Relaxed crystal structures

CsAu2Zn2 (I4/mmm), relaxed in r2SCAN:
{"group": "I4/mmm", "cell": {"a": 4.787, "c": 12.169}, "sites": [["Cs", "2a", 0, 0, 0], ["Zn", "4d", 0, 0.5, 0.25], ["Au", "4e", 0, 0, 0.3267]]}

KAu2Zn2 (I4/mmm), relaxed in r2SCAN:
{"group": "I4/mmm", "cell": {"a": 4.441, "c": 11.107}, "sites": [["K", "2a", 0, 0, 0], ["Zn", "4d", 0, 0.5, 0.25], ["Au", "4e", 0, 0, 0.3744]]}

CsAuZn2 (R3m), relaxed in r2SCAN:
{"group": "R3m", "cell": {"a": 4.516, "c": 19.946}, "sites": [["Cs", "3a", 0, 0, 0], ["Au", "3a", 0, 0, 0.1771], ["Zn", "3a", 0, 0, 0.507], ["Zn", "3a", 0, 0, 0.8265]]}

CsAuZn (R-3m), relaxed in r2SCAN:
{"group": "R-3m", "cell": {"a": 4.548, "c": 34.669}, "sites": [["Au", "3a", 0, 0, 0], ["Au", "3b", 0, 0, 0.5], ["Zn", "6c", 0, 0, 0.3332], ["Cs", "6c", 0, 0, 0.0993]]}

Cs2Au3Zn3 (R-3m), relaxed in r2SCAN:
{"group": "R-3m", "cell": {"a": 4.542, "c": 39.067}, "sites": [["Au", "3a", 0, 0, 0], ["Au", "6c", 0, 0, 0.1549], ["Cs", "6c", 0, 0, 0.2472], ["Zn", "6c", 0, 0, 0.3381], ["Zn", "3b", 0, 0, 0.5]]}

RbAuZn2 (R3m), relaxed in r2SCAN:
{"group": "R3m", "cell": {"a": 4.496, "c": 18.999}, "sites": [["Rb", "3a", 0, 0, 0], ["Au", "3a", 0, 0, 0.1781], ["Zn", "3a", 0, 0, 0.5074], ["Zn", "3a", 0, 0, 0.8254]]}

RbAuZn (P-3m1), relaxed in r2SCAN:
{"group": "P-3m1", "cell": {"a": 4.503, "c": 10.701}, "sites": [["Au", "1a", 0, 0, 0], ["Au", "1b", 0, 0, 0.5], ["Zn", "2d", "1/3", "2/3", 0.9776], ["Rb", "2d", "1/3", "2/3", 0.294]]}

Rb3Au3Zn4 (P-3m1), relaxed in LDA:
{"group": "P-3m1", "cell": {"a": 4.407, "c": 16.244}, "sites": [["Rb", "1a", 0, 0, 0], ["Rb", "2d", "1/3", "2/3", 0.3718], ["Au", "1b", 0, 0, 0.5], ["Au", "2d", "1/3", "2/3", 0.8153], ["Zn", "2c", 0, 0, 0.2008], ["Zn", "2d", "1/3", "2/3", 0.1699]]}

Rb3Au3Zn4 (P-3m1), relaxed in r2SCAN:
{"group": "P-3m1", "cell": {"a": 4.487, "c": 16.975}, "sites": [["Rb", "1a", 0, 0, 0], ["Rb", "2d", "1/3", "2/3", 0.3699], ["Au", "1b", 0, 0, 0.5], ["Au", "2d", "1/3", "2/3", 0.8157], ["Zn", "2c", 0, 0, 0.1991], ["Zn", "2d", "1/3", "2/3", 0.17]]}

RbAuZn (P-3m1), relaxed in LDA:
{"group": "P-3m1", "cell": {"a": 4.422, "c": 20.629}, "sites": [["Rb", "1a", 0, 0, 0], ["Rb", "1b", 0, 0, 0.5], ["Rb", "2d", "1/3", "2/3", 0.2985], ["Au", "2c", 0, 0, 0.1578], ["Au", "2d", "1/3", "2/3", 0.6014], ["Zn", "2d", "1/3", "2/3", 0.8454], ["Zn", "2d", "1/3", "2/3", 0.1411]]}

Rb3KAu4Zn4 (P-3m1), relaxed in r2SCAN:
{"group": "P-3m1", "cell": {"a": 4.513, "c": 21.227}, "sites": [["Rb", "1a", 0, 0, 0], ["K", "1b", 0, 0, 0.5], ["Rb", "2d", "1/3", "2/3", 0.3], ["Au", "2c", 0, 0, 0.1584], ["Au", "2d", "1/3", "2/3", 0.5959], ["Zn", "2d", "1/3", "2/3", 0.8451], ["Zn", "2d", "1/3", "2/3", 0.1422]]}

KAu (Cmcm), relaxed in r2SCAN:
{"group": "Cmcm", "cell": {"a": 4.537, "b": 11.936, "c": 4.76}, "sites": [["K", "4c", 0, 0.1408, 0.25], ["Au", "4c", 0, 0.4303, 0.25]]}

Rb3Au3Zn4 (P-3m1), relaxed in LDA:
{"group": "P-3m1", "cell": {"a": 4.417, "c": 16.429}, "sites": [["Rb", "1a", 0, 0, 0], ["Rb", "2d", "1/3", "2/3", 0.3746], ["Au", "1b", 0, 0, 0.5], ["Au", "2d", "1/3", "2/3", 0.1748], ["Zn", "2c", 0, 0, 0.1962], ["Zn", "2d", "1/3", "2/3", 0.8209]]}

Rb3Au3Zn4 (P21/m), relaxed in r2SCAN:
{"group": "P2_1/m", "cell": {"a": 7.726, "b": 4.525, "c": 17.296, "beta": 97.82}, "sites": [["Rb", "2e", 0.2499, 0.25, -0.0001], ["Rb", "2e", 0.7083, 0.25, 0.366], ["Rb", "2e", 0.7964, 0.25, 0.6346], ["Au", "2e", 0.1108, 0.25, 0.5002], ["Au", "2e", 0.9763, 0.25, 0.1814], ["Au", "2e", 0.5232, 0.25, 0.8174], ["Zn", "2e", 0.3152, 0.25, 0.1964], ["Zn", "2e", 0.1848, 0.25, 0.8032], ["Zn", "2e", 0.6379, 0.25, 0.1683], ["Zn", "2e", 0.8615, 0.25, 0.8311]]}

Rb3Au3Zn4 (P-3m1), relaxed in r2SCAN:
{"group": "P-3m1", "cell": {"a": 4.496, "c": 17.183}, "sites": [["Rb", "1a", 0, 0, 0], ["Rb", "2d", "1/3", "2/3", 0.3711], ["Au", "1b", 0, 0, 0.5], ["Au", "2c", 0, 0, 0.1957], ["Zn", "2d", "1/3", "2/3", 0.8076], ["Zn", "2d", "1/3", "2/3", 0.1757]]}
